Relaxed surfaces of YPd2 (Fd-3m)

Miller indices refer to the conventional cell with roughly a = 7.7 Å. A slab's termination, or an adsorbate's site, needn't be the most stable one. Unless it was free, the lattice is the bulk crystal's, which may come from another functional.

A (100) slab (32 Pd and 16 Y atoms), relaxed in r2SCAN with the first 22 atoms held:
48
Lattice="7.6515 0 0 0 7.6515 0 0 0 30.603" pbc="T T F"
Pd 1.913 0 12.432
Pd 3.826 1.913 12.432
Pd 5.739 3.826 12.432
Pd 0 5.739 12.432
Y 6.695 0.956 13.389
Y 2.869 4.782 13.389
Pd 3.826 0 14.345
Pd 1.913 1.913 14.345
Pd 0 3.826 14.345
Pd 5.739 5.739 14.345
Y 4.782 2.869 15.301
Y 0.956 6.695 15.301
Pd 5.739 0 16.258
Pd 0 1.913 16.258
Pd 1.913 3.826 16.258
Pd 3.826 5.739 16.258
Y 2.869 0.956 17.214
Y 6.695 4.782 17.214
Pd 0 0 18.171
Pd 5.739 1.913 18.171
Pd 3.826 3.826 18.171
Pd 1.913 5.739 18.171
Y 0.956 6.695 7.973
Pd 0.324 1.717 8.666
Pd 1.589 4.022 8.666
Pd 3.629 6.063 8.666
Pd 5.935 7.327 8.666
Y 3.261 1.348 9.206
Y 6.304 4.391 9.206
Pd 5.767 1.884 10.453
Pd 3.797 3.854 10.453
Pd 7.646 0.006 10.652
Pd 1.919 5.733 10.652
Y 0.956 2.869 11.349
Y 4.782 6.695 11.349
Y 0.956 2.869 19.254
Y 4.782 6.695 19.254
Pd 3.82 1.907 19.951
Pd 5.744 3.831 19.951
Pd 1.941 0.029 20.149
Pd 7.623 5.71 20.149
Y 7.086 0.565 21.397
Y 2.478 5.174 21.397
Pd 4.15 0.196 21.937
Pd 2.109 2.237 21.937
Pd 7.455 3.502 21.937
Pd 5.415 5.542 21.937
Y 4.782 2.869 22.63

A (100) slab (16 Pd and 8 Y atoms), relaxed in r2SCAN with the first 9 atoms held:
24
Lattice="5.4104 0 0 0 5.4104 0 0 0 29.6465" pbc="T T F"
Pd 1.353 1.353 12.432
Pd 1.353 4.058 12.432
Y 4.058 0 13.389
Pd 0 2.705 14.345
Pd 2.705 2.705 14.345
Y 1.353 0 15.301
Pd 4.058 1.353 16.258
Pd 4.058 4.058 16.258
Y 1.353 2.705 17.214
Y 1.353 0 7.865
Pd 4.058 1.403 8.608
Pd 4.058 4.007 8.608
Y 1.353 2.705 9.715
Pd 0.001 0 10.484
Pd 2.705 0 10.484
Y 4.058 2.705 11.491
Pd 0.004 0 18.166
Pd 2.702 0 18.166
Y 4.058 2.705 19.193
Pd 1.353 1.367 20.017
Pd 1.353 4.044 20.017
Y 4.058 0 21.216
Pd 2.755 2.705 21.831
Pd 5.36 2.705 21.831

A (110) slab (20 Pd and 10 Y atoms), relaxed in r2SCAN:
30
Lattice="5.4104 0 0 0 7.6515 0 0 0 28.826" pbc="T T F"
Pd 4.058 2.267 7.862
Y 1.353 2.653 8.952
Y 4.058 4.841 8.991
Pd 0.009 7.608 9.27
Pd 2.697 7.608 9.27
Pd 1.353 5.42 10.03
Pd 4.058 1.93 10.433
Pd 0.001 3.843 11.746
Pd 2.704 3.843 11.746
Y 4.058 6.698 11.73
Y 1.353 0.956 11.781
Pd 1.353 5.808 12.991
Pd 4.058 1.943 13.086
Pd 2.707 0.017 14.413
Pd 5.409 0.017 14.413
Y 1.353 2.926 14.413
Y 4.058 4.805 14.413
Pd 4.058 1.943 15.74
Pd 1.353 5.808 15.835
Y 1.353 0.956 17.045
Pd 0.001 3.843 17.08
Pd 2.704 3.843 17.08
Y 4.058 6.698 17.096
Pd 4.058 1.93 18.393
Pd 1.353 5.42 18.796
Pd 0.009 7.608 19.556
Pd 2.697 7.608 19.556
Y 4.058 4.841 19.835
Y 1.353 2.653 19.874
Pd 4.058 2.267 20.964

A (111) slab (32 Pd and 16 Y atoms), relaxed in r2SCAN with the first 26 atoms held:
48
Lattice="5.4104 0 0 0 9.3711 0 0 0 32.9703" pbc="T T F"
Y 1.353 3.905 12.068
Y 4.058 8.59 12.068
Pd 1.353 0.781 12.62
Pd 4.058 5.466 12.62
Y 4.058 2.343 13.172
Y 1.353 7.028 13.172
Pd 0 0 14.829
Pd 2.705 0 14.829
Pd 1.353 2.343 14.829
Pd 0 4.686 14.829
Pd 2.705 4.686 14.829
Pd 4.058 7.028 14.829
Y 4.058 2.343 16.485
Y 1.353 7.028 16.485
Pd 1.353 3.905 17.037
Pd 4.058 8.59 17.037
Y 1.353 0.781 17.59
Y 4.058 5.466 17.59
Pd 4.058 0.781 19.246
Pd 0 3.124 19.246
Pd 2.705 3.124 19.246
Pd 1.353 5.466 19.246
Pd 0 7.809 19.246
Pd 2.705 7.809 19.246
Y 1.353 0.781 20.903
Y 4.058 5.466 20.903
Y 1.353 0.805 8.01
Pd 4.058 1.726 8.199
Pd 1.353 7.277 8.151
Y 4.058 8.022 8.605
Y 1.353 4.345 8.778
Pd 4.058 3.949 10.26
Pd 2.708 1.665 10.502
Pd 5.408 1.665 10.502
Pd 0.013 6.277 10.461
Pd 2.693 6.277 10.461
Pd 1.353 8.633 10.46
Pd 4.058 2.337 21.435
Pd 1.353 7.101 21.465
Y 4.058 8.587 21.918
Y 1.353 3.861 22.536
Pd 2.717 1.385 23.542
Pd 5.398 1.385 23.542
Pd 4.058 3.918 23.535
Pd 2.755 6.286 23.577
Pd 5.361 6.286 23.577
Pd 1.353 8.529 23.818
Y 4.058 8.476 25.092

A (331) slab (48 Pd and 24 Y atoms), relaxed in r2SCAN with the first 30 atoms held:
72
Lattice="5.4104 0 0 0 23.5835 0 0 0 25.8322" pbc="T T F"
Y 4.058 6.516 10.941
Y 1.353 18.308 10.941
Pd 4.058 11.481 11.161
Pd 1.353 23.273 11.161
Y 1.353 4.655 11.38
Y 4.058 16.446 11.38
Pd 0 1.862 12.038
Pd 2.705 1.862 12.038
Pd 1.353 7.758 12.038
Pd 0 13.654 12.038
Pd 2.705 13.654 12.038
Pd 4.058 19.549 12.038
Y 1.353 10.861 12.697
Y 4.058 22.653 12.697
Pd 4.058 4.034 12.916
Pd 1.353 15.826 12.916
Y 4.058 8.999 13.136
Y 1.353 20.791 13.136
Pd 1.353 0.31 13.794
Pd 0 6.206 13.794
Pd 2.705 6.206 13.794
Pd 4.058 12.102 13.794
Pd 0 17.998 13.794
Pd 2.705 17.998 13.794
Y 1.353 3.413 14.452
Y 4.058 15.205 14.452
Pd 1.353 8.378 14.671
Pd 4.058 20.17 14.671
Y 4.058 1.552 14.891
Y 1.353 13.343 14.891
Pd 4.058 2.411 7.926
Y 4.058 8.077 8.109
Y 1.353 19.921 8.131
Pd 4.058 11.073 8.531
Pd 1.353 22.894 8.517
Pd 2.708 4.998 8.733
Pd 5.407 4.998 8.733
Pd 0.016 16.753 8.928
Pd 2.689 16.753 8.928
Y 1.353 2.243 9.098
Y 4.058 13.944 9.205
Pd 1.353 7.185 9.331
Y 1.353 11.681 9.348
Pd 4.058 18.999 9.313
Y 4.058 23.569 9.377
Pd 1.353 14.646 9.946
Pd 4.058 3.377 10.336
Pd 2.718 9.295 10.315
Pd 5.398 9.295 10.315
Pd 0.01 21.105 10.31
Pd 2.695 21.105 10.31
Pd 0.012 10.565 15.518
Pd 2.693 10.565 15.518
Pd 1.353 16.483 15.496
Pd 2.715 22.339 15.522
Pd 5.4 22.339 15.522
Pd 4.058 5.214 15.886
Pd 1.353 0.86 16.519
Y 4.058 8.179 16.484
Pd 4.058 12.675 16.501
Y 1.353 19.875 16.456
Y 1.353 5.915 16.627
Y 4.058 17.616 16.734
Pd 2.721 3.106 16.905
Pd 5.394 3.106 16.905
Pd 0.003 14.861 17.099
Pd 2.702 14.861 17.099
Pd 1.353 8.787 17.301
Pd 4.058 20.549 17.315
Y 1.353 11.782 17.723
Y 4.058 23.522 17.701
Pd 1.353 17.449 17.906

A (311) slab (40 Pd and 20 Y atoms), relaxed in r2SCAN:
60
Lattice="5.4104 0 0 0 17.9443 0 0 0 26.835" pbc="T T F"
Pd 4.058 3.634 7.915
Y 1.353 7.734 8.646
Y 4.058 16.788 8.572
Y 1.353 4.147 8.741
Pd 2.748 1.473 8.829
Pd 5.368 1.473 8.829
Pd 4.058 6.118 8.768
Pd 1.353 14.682 8.883
Pd 0.059 10.849 9.029
Pd 2.646 10.849 9.029
Y 4.058 13.337 9.118
Pd 4.058 8.664 9.842
Pd 1.353 17.376 9.875
Y 4.058 3.865 10.721
Pd 1.353 1.937 11.048
Y 1.353 12.685 11.001
Pd 0.006 6.682 11.074
Pd 2.699 6.682 11.074
Pd 2.722 15.426 11.11
Pd 5.393 15.426 11.11
Y 4.058 0.544 11.344
Pd 4.058 10.927 11.277
Y 1.353 9.442 11.438
Pd 1.353 4.52 12.005
Pd 4.058 13.41 12.38
Y 1.353 17.483 12.971
Y 4.058 8.546 13.133
Pd 0.003 2.526 13.288
Pd 2.703 2.526 13.288
Pd 1.353 6.933 13.418
Pd 4.058 15.905 13.418
Pd 0.003 11.34 13.547
Pd 2.703 11.34 13.547
Y 4.058 5.32 13.702
Y 1.353 14.327 13.865
Pd 4.058 0.456 14.456
Pd 1.353 9.346 14.83
Y 1.353 4.424 15.397
Y 4.058 13.322 15.491
Pd 4.058 2.939 15.558
Pd 2.722 16.385 15.726
Pd 5.393 16.385 15.726
Y 1.353 1.181 15.834
Pd 0.006 7.184 15.761
Pd 2.699 7.184 15.761
Pd 1.353 11.929 15.787
Y 4.058 10.001 16.114
Pd 4.058 5.202 16.993
Pd 1.353 14.434 16.96
Y 4.058 0.53 17.717
Pd 0.059 3.017 17.806
Pd 2.646 3.017 17.806
Pd 2.748 12.393 18.006
Pd 5.368 12.393 18.006
Pd 1.353 17.129 17.953
Pd 4.058 7.748 18.067
Y 1.353 9.719 18.094
Y 1.353 6.132 18.189
Y 4.058 15.023 18.263
Pd 4.058 10.232 18.92

A (210) slab (24 Pd and 12 Y atoms), relaxed in r2SCAN with the first 14 atoms held:
36
Lattice="7.6515 0 0 -3.8257 8.5546 0 0 0 25.5655" pbc="T T F"
Pd 1.913 2.566 11.072
Pd 3.826 6.844 11.072
Y 0.956 5.561 11.5
Pd 5.739 0 11.927
Pd 3.826 4.277 11.927
Y -0.956 2.994 12.355
Pd 3.826 1.711 12.783
Pd -1.913 5.988 12.783
Y 0.956 0.428 13.211
Pd 1.913 3.422 13.638
Pd 0 7.699 13.638
Y 2.869 6.416 14.066
Pd 5.739 0.855 14.494
Pd 0 5.133 14.494
Pd 5.335 4.502 7.79
Y -2.987 7.351 8.308
Pd 2.422 1.457 8.677
Pd -0.249 6.27 8.666
Y 2.818 4.456 8.951
Y 5.267 1.925 9.283
Pd 0.088 3.528 9.338
Pd 1.936 7.54 9.322
Pd 0.086 0.857 10.161
Pd -1.896 5.028 10.305
Y -0.816 8.231 10.726
Y 4.723 3.759 14.865
Pd -0.057 2.571 15.343
Pd -1.476 6.978 15.766
Pd -3.693 8.497 15.959
Y 2.639 1.397 16.089
Pd 1.822 4.401 16.293
Pd 3.918 5.958 16.698
Y 1.197 7.372 16.74
Pd 5.617 1.499 17.014
Y -0.791 4.446 17.295
Pd 4.016 3.469 17.563

A (211) slab (28 Pd and 14 Y atoms), relaxed in r2SCAN with the first 18 atoms held:
42
Lattice="5.4104 0 0 0 13.2528 0 0 0 25.452" pbc="T T F"
Pd 4.058 0 10.774
Y 4.058 4.97 10.774
Pd 1.353 6.626 10.774
Y 4.058 8.283 10.774
Pd 0 11.044 11.555
Pd 2.705 11.044 11.555
Y 1.353 0.552 12.336
Pd 4.058 2.209 12.336
Y 1.353 3.865 12.336
Pd 1.353 8.835 12.336
Pd 0 6.626 13.116
Pd 2.705 6.626 13.116
Pd 4.058 4.418 13.897
Y 4.058 9.387 13.897
Pd 1.353 11.044 13.897
Y 4.058 12.701 13.897
Pd 0 2.209 14.678
Pd 2.705 2.209 14.678
Pd 1.353 1.743 7.732
Y 4.058 3.98 7.718
Y 4.058 0.492 7.798
Pd 4.058 8.816 8.011
Pd 2.75 6.506 8.499
Pd 5.366 6.506 8.499
Y 1.353 9.109 8.909
Pd 1.353 4.338 9.15
Pd 4.058 11.208 9.052
Y 1.353 12.556 9.375
Pd 2.713 2.218 9.997
Pd 5.403 2.218 9.997
Y 1.353 5.112 15.385
Pd 4.058 6.661 15.411
Pd 1.353 0.069 15.53
Y 1.353 8.493 15.989
Pd 2.755 11.119 16.156
Pd 5.361 11.119 16.156
Pd 4.058 8.841 16.892
Y 4.058 0.398 16.97
Pd 1.353 2.563 16.984
Y 4.058 3.922 16.952
Pd 0.03 6.37 17.635
Pd 2.675 6.37 17.635
